Relaxed structures: I-42d CdSnAs2(101) on I41/amd ZrSiO4(100)

2 cells of CdSnAs2(101) on 2 of ZrSiO4(100), with [010] along [001]; the film is strained by −1.9% and −2.1% in the plane and +2.0% along its normal. The learned potential PET-MAD placed the film on the substrate, for up to three pairs of terminations. DFT then relaxed up to 6 Å on each side of the interface, with the rest of the substrate held and the rest of the film rigid, and the same atoms of each slab alone.

The interface (40 As, 20 Cd, 96 O, 24 Si, 20 Sn and 24 Zr atoms), relaxed in r2SCAN+rVV10:
224
Lattice="5.9897 0 0 0 13.211 0 0 0 61.44" pbc="T T F"
O 4.749 3.301 6.62
O 5.731 6.604 6.618
O 4.749 9.906 6.62
O 5.731 13.209 6.618
O 3.387 1.187 7.664
O 1.107 2.111 7.662
Si 5.958 3.301 7.677
O 1.106 4.492 7.661
O 3.385 5.413 7.661
Si 4.524 6.603 7.678
O 3.387 7.793 7.664
O 1.107 8.716 7.662
Si 5.958 9.906 7.677
O 1.106 11.097 7.661
O 3.385 12.019 7.661
Si 4.524 13.208 7.678
Zr 3.065 3.301 7.839
Zr 1.425 6.603 7.838
Zr 3.065 9.906 7.839
Zr 1.425 13.209 7.838
O 4.981 3.302 9.026
O 5.503 6.604 9.025
O 4.981 9.907 9.026
O 5.503 13.209 9.025
O 1.899 -0.001 9.876
O 2.592 3.302 9.875
O 1.899 6.604 9.876
O 2.592 9.908 9.875
Si 2.987 -0.001 11.092
Zr 5.971 0 11.089
O 4.055 1.22 11.096
O 0.436 2.082 11.096
Si 1.505 3.302 11.092
Zr 4.512 3.303 11.089
O 0.436 4.522 11.097
O 4.056 5.385 11.097
Si 2.987 6.604 11.092
Zr 5.971 6.605 11.089
O 4.055 7.825 11.096
O 0.436 8.687 11.096
Si 1.505 9.907 11.092
Zr 4.512 9.908 11.089
O 0.436 11.127 11.097
O 4.056 11.99 11.097
O 1.922 0 12.311
O 2.571 3.303 12.311
O 1.922 6.606 12.311
O 2.571 9.908 12.311
O 5.565 0 13.177
O 4.917 3.303 13.177
O 5.565 6.606 13.177
O 4.917 9.908 13.177
Zr 1.497 0 14.395
Si 4.492 0 14.395
O 3.419 1.218 14.395
O 1.073 2.085 14.395
Si 0 3.303 14.395
Zr 2.995 3.303 14.395
O 1.073 4.521 14.395
O 3.419 5.387 14.395
Zr 1.497 6.606 14.395
Si 4.492 6.606 14.395
O 3.419 7.824 14.395
O 1.073 8.69 14.395
Si 0 9.908 14.395
Zr 2.995 9.908 14.395
O 1.073 11.126 14.395
O 3.419 11.993 14.395
O 5.565 0 15.613
O 4.917 3.303 15.613
O 5.565 6.606 15.613
O 4.917 9.908 15.613
O 1.922 0 16.48
O 2.571 3.303 16.48
O 1.922 6.606 16.48
O 2.571 9.908 16.48
Zr 0 0 17.698
Si 2.995 0 17.698
O 4.068 1.218 17.698
O 0.424 2.085 17.698
Si 1.497 3.303 17.698
Zr 4.492 3.303 17.698
O 0.424 4.521 17.698
O 4.068 5.387 17.698
Zr 0 6.606 17.698
Si 2.995 6.606 17.698
O 4.068 7.824 17.698
O 0.424 8.69 17.698
Si 1.497 9.908 17.698
Zr 4.492 9.908 17.698
O 0.424 11.126 17.698
O 4.068 11.993 17.698
O 1.922 0 18.916
O 2.571 3.303 18.916
O 1.922 6.606 18.916
O 2.571 9.908 18.916
O 5.565 0 19.783
O 4.917 3.303 19.783
O 5.565 6.606 19.783
O 4.917 9.908 19.783
Zr 1.512 0.001 20.998
O 3.424 1.207 21
O 1.063 2.077 21.001
Zr 3.004 3.304 20.992
Si 5.985 3.303 21.008
O 1.064 4.527 20.997
O 3.424 5.398 21.003
Zr 1.512 6.602 21.005
Si 4.493 6.615 20.994
O 3.422 7.833 20.996
O 1.052 8.687 21.01
Zr 2.961 9.907 21.007
Si 5.969 9.907 21.013
O 1.052 11.126 21.008
O 3.42 11.98 20.984
Si 4.488 13.199 20.987
O 4.894 3.304 22.209
O 5.572 6.633 22.219
O 4.88 9.908 22.235
O 5.566 13.174 22.211
O 2.564 3.311 23.028
O 1.955 6.645 23.095
O 2.495 9.908 23.09
O 1.968 13.158 23.074
O 0.392 2.084 24.182
O 0.407 4.521 24.19
Zr 0.009 6.593 24.248
Zr 0.001 13.207 24.226
Si 1.487 3.3 24.251
Zr 4.443 3.295 24.319
Zr 4.4 9.894 24.289
O 4.076 1.179 24.427
O 4.075 5.403 24.404
Si 2.944 6.587 24.413
O 4.072 7.782 24.433
O 0.376 8.701 24.434
Si 1.503 9.9 24.422
O 0.367 11.095 24.448
Si 2.932 13.209 24.411
O 4.062 12.014 24.456
O 2.577 3.251 25.444
O 1.709 0.081 25.477
O 1.76 6.522 25.517
O 2.701 9.892 25.499
As 5.569 3.543 26.957
Cd 1.577 1.939 27.139
Cd 1.114 5.605 27.658
As 5.644 7.802 28.049
As 3.249 0.605 28.525
Sn 4.363 2.874 29.112
Sn 1.092 9.54 29.311
As 5.771 11.734 29.283
As 2.821 4.955 29.567
Sn 4.375 6.933 30.192
Sn 1.412 0.304 30.35
As 2.955 8.98 30.975
As 0.002 2.388 31.067
Cd 4.535 11.043 31.581
Cd 1.432 4.47 31.735
As 5.811 6.428 32.337
As 2.894 12.938 32.409
Cd 4.427 1.78 33.056
Cd 1.432 8.386 33.056
As 2.88 3.763 33.8
As 5.875 10.368 33.8
Sn 4.395 5.767 34.445
Sn 1.401 12.372 34.445
As 5.889 1.156 35.155
As 2.894 7.762 35.155
Sn 1.402 3.152 35.858
Sn 4.397 9.758 35.858
As 5.873 5.153 36.506
As 2.878 11.758 36.506
Cd 4.424 0.53 37.251
Cd 1.429 7.136 37.251
As 2.858 2.521 37.932
As 5.853 9.127 37.932
Cd 4.427 4.512 38.615
Cd 1.432 11.117 38.615
As 2.88 6.494 39.359
As 5.875 13.1 39.359
Sn 1.401 1.893 40.005
Sn 4.395 8.498 40.005
As 5.889 3.888 40.714
As 2.894 10.493 40.714
Sn 1.402 5.884 41.417
Sn 4.397 12.489 41.417
As 2.878 1.279 42.065
As 5.873 7.884 42.065
Cd 4.424 3.262 42.811
Cd 1.429 9.867 42.811
As 2.858 5.253 43.492
As 5.853 11.858 43.492
Cd 1.432 0.638 44.175
Cd 4.427 7.243 44.175
As 5.875 2.62 44.919
As 2.88 9.226 44.919
Sn 1.401 4.625 45.564
Sn 4.395 11.23 45.564
As 2.894 0.014 46.274
As 5.889 6.619 46.274
Sn 4.397 2.01 46.976
Sn 1.402 8.616 46.976
As 2.878 4.011 47.624
As 5.873 10.616 47.624
Cd 4.424 5.994 48.37
Cd 1.429 12.599 48.37
As 5.889 1.414 49.029
As 2.865 8.002 49.065
Cd 4.394 10.033 49.708
Cd 1.552 3.289 49.822
As 5.979 5.374 50.386
As 2.915 12.057 50.448
Sn 4.442 0.866 51.129
Sn 1.371 7.451 51.167
As 5.866 9.475 51.809
Sn 4.076 4.873 52.011
As 2.803 2.665 52.11
Sn 1.429 11.486 52.538
As 0.14 0.494 53.121
As 2.656 6.595 53.298
Cd 3.904 8.904 53.467
Cd 4.359 12.261 54.231
As 2.49 10.68 54.783

The strained slab of I-42d CdSnAs2(101) alone (40 As, 20 Cd and 20 Sn atoms), relaxed in r2SCAN+rVV10:
80
Lattice="5.9897 0 0 0 13.211 0 0 0 43.2" pbc="T T F"
As 5.467 3.69 7.514
Cd 1.329 2.099 8.078
Cd 0.88 5.469 8.846
As 5.624 7.781 9.028
As 3.11 0.675 9.19
Sn 4.4 2.9 9.771
As 5.773 11.722 10.203
Sn 1.029 9.506 10.329
As 2.849 4.906 10.492
Sn 1.421 0.319 11.187
Sn 4.339 6.92 11.153
As 5.888 2.337 11.853
As 2.963 9.005 11.913
Cd 4.53 11.085 12.491
Cd 1.381 4.356 12.604
As 5.829 6.384 13.247
As 2.867 12.962 13.278
Cd 4.407 1.78 13.943
Cd 1.412 8.385 13.943
As 2.86 3.762 14.687
As 5.855 10.368 14.687
Sn 4.376 5.766 15.332
Sn 1.381 12.372 15.332
As 5.87 1.155 16.042
As 2.875 7.761 16.042
Sn 1.382 3.152 16.745
Sn 4.377 9.757 16.745
As 5.854 5.152 17.393
As 2.859 11.758 17.393
Cd 4.404 0.53 18.138
Cd 1.409 7.135 18.138
As 2.838 2.521 18.819
As 5.833 9.126 18.819
Cd 4.407 4.511 19.503
Cd 1.412 11.117 19.503
As 2.86 6.494 20.246
As 5.855 13.099 20.246
Sn 1.381 1.892 20.892
Sn 4.376 8.498 20.892
As 5.87 3.887 21.601
As 2.875 10.493 21.601
Sn 1.382 5.883 22.304
Sn 4.377 12.489 22.304
As 2.859 1.278 22.952
As 5.854 7.884 22.952
Cd 4.404 3.261 23.698
Cd 1.409 9.867 23.698
As 2.838 5.253 24.379
As 5.833 11.858 24.379
Cd 1.412 0.637 25.062
Cd 4.407 7.243 25.062
As 5.855 2.62 25.806
As 2.86 9.226 25.806
Sn 1.381 4.624 26.451
Sn 4.376 11.229 26.451
As 2.875 0.013 27.161
As 5.87 6.619 27.161
Sn 4.377 2.01 27.863
Sn 1.382 8.615 27.863
As 2.859 4.01 28.512
As 5.854 10.615 28.512
Cd 4.404 5.993 29.257
Cd 1.409 12.599 29.257
As 5.87 1.413 29.916
As 2.845 8.001 29.952
Cd 4.374 10.032 30.595
Cd 1.532 3.289 30.709
As 5.96 5.373 31.273
As 2.895 12.057 31.335
Sn 4.422 0.866 32.016
Sn 1.351 7.45 32.054
As 5.846 9.474 32.696
Sn 4.056 4.872 32.898
As 2.783 2.665 32.997
Sn 1.41 11.486 33.425
As 0.12 0.494 34.008
As 2.636 6.595 34.185
Cd 3.884 8.904 34.354
Cd 4.339 12.261 35.118
As 2.47 10.679 35.67
